Relaxed structures: Pmmn Cu3Sn(001) on I4/mmm Pt2Si(112)

1 cell of Cu3Sn(001) on 1 of Pt2Si(112), with [100] along [11-1]; the film is strained by +2.0% and −4.8% in the plane and +2.1% along its normal. The learned potential PET-MAD placed the film on the substrate, for up to three pairs of terminations. DFT then relaxed up to 6 Å on each side of the interface, with the rest of the substrate held and the rest of the film rigid, and the same atoms of each slab alone.

The interface (18 Cu, 12 Pt, 6 Si and 6 Sn atoms), relaxed in r2SCAN+rVV10:
42
Lattice="4.0764 0 0 0 5.569 0 0 0 38.4" pbc="T T F"
Si 2.414 2.789 6.732
Pt 0.376 1.43 6.845
Pt 0.377 4.143 6.848
Si 0.363 0.004 8.736
Pt 2.404 1.387 8.803
Pt 2.404 4.186 8.806
Pt 0.334 1.393 10.797
Si 2.37 2.785 10.79
Pt 0.334 4.177 10.796
Pt 2.326 1.387 12.793
Pt 2.313 4.167 12.815
Si 0.284 5.559 12.795
Pt 0.21 1.443 14.748
Pt 0.176 4.186 14.799
Si 2.239 2.767 14.939
Si 3.986 0.105 16.654
Pt 2.009 4.17 16.931
Pt 1.939 1.375 17.071
Sn 4 3.549 18.683
Cu 3.967 0.89 18.894
Cu 1.937 5.138 19.519
Cu 1.943 2.153 19.627
Cu 3.976 4.973 21.006
Cu 3.977 2.255 21.111
Cu 1.94 3.639 21.678
Sn 1.939 0.821 22.028
Sn 3.983 3.658 23.497
Cu 3.981 0.88 23.805
Cu 1.945 2.222 24.478
Cu 1.944 5.077 24.474
Cu 3.983 2.293 25.973
Cu 3.983 5.006 25.972
Cu 1.944 3.65 26.658
Sn 1.944 0.865 26.887
Sn 3.984 3.648 28.384
Cu 3.982 0.865 28.677
Cu 1.945 2.19 29.298
Cu 1.944 5.105 29.296
Cu 3.982 2.299 30.811
Cu 3.982 4.997 30.807
Cu 1.944 3.647 31.342
Sn 1.941 0.864 31.781

The strained slab of Pmmn Cu3Sn(001) alone (18 Cu and 6 Sn atoms), relaxed in r2SCAN+rVV10:
24
Lattice="4.0764 0 0 0 5.569 0 0 0 26.88" pbc="T T F"
Sn 3.963 3.64 6.718
Cu 3.962 0.856 7.26
Cu 1.924 2.232 7.801
Cu 1.924 5.049 7.801
Cu 3.962 2.342 9.267
Cu 3.962 4.939 9.267
Cu 1.924 3.641 9.943
Sn 1.924 0.856 10.218
Sn 3.962 3.639 11.736
Cu 3.962 0.856 12.027
Cu 1.925 2.212 12.687
Cu 1.924 5.067 12.683
Cu 3.962 2.283 14.181
Cu 3.962 4.996 14.18
Cu 1.924 3.64 14.866
Sn 1.924 0.855 15.095
Sn 3.963 3.639 16.592
Cu 3.962 0.856 16.886
Cu 1.925 2.18 17.506
Cu 1.924 5.096 17.504
Cu 3.961 2.289 19.019
Cu 3.961 4.987 19.015
Cu 1.923 3.637 19.55
Sn 1.92 0.854 19.989
